Relaxed structures: I4/mmm In(101) on P6/mmm LaCu2(10-11)

5 cells of In(101) on 2 of LaCu2(10-11), with [10-1] along [11-2-3]; the film is strained by +0.7% and −4.6% in the plane and +3.4% along its normal. The learned potential PET-MAD placed the film on the substrate, for up to three pairs of terminations. DFT then relaxed up to 6 Å on each side of the interface, with the rest of the substrate held and the rest of the film rigid, and the same atoms of each slab alone.

The strained slab of I4/mmm In(101) alone (In25), relaxed in r2SCAN+rVV10:
25
Lattice="-2.1417 5.3449 0 -6.425 -5.3449 0 0 0 24" pbc="T T F"
In -4.893 -2.651 6.565
In -7.462 -0.513 6.564
In -4.464 0.555 6.565
In -1.466 1.625 6.566
In -4.036 3.763 6.563
In -6.093 -4.103 9.257
In -5.665 -0.896 9.257
In -2.667 0.172 9.257
In -5.236 2.31 9.255
In -2.239 3.38 9.255
In -6.757 -2.225 11.99
In -3.759 -1.156 11.99
In -0.761 -0.087 11.99
In -6.329 0.982 11.99
In -3.331 2.051 11.99
In -4.888 -2.595 14.735
In -1.89 -1.526 14.735
In -7.458 -0.457 14.735
In -4.46 0.611 14.735
In -1.462 1.681 14.735
In -6.025 -4.055 17.5
In -5.597 -0.848 17.5
In -2.599 0.221 17.5
In -5.169 2.359 17.5
In -2.17 3.428 17.5
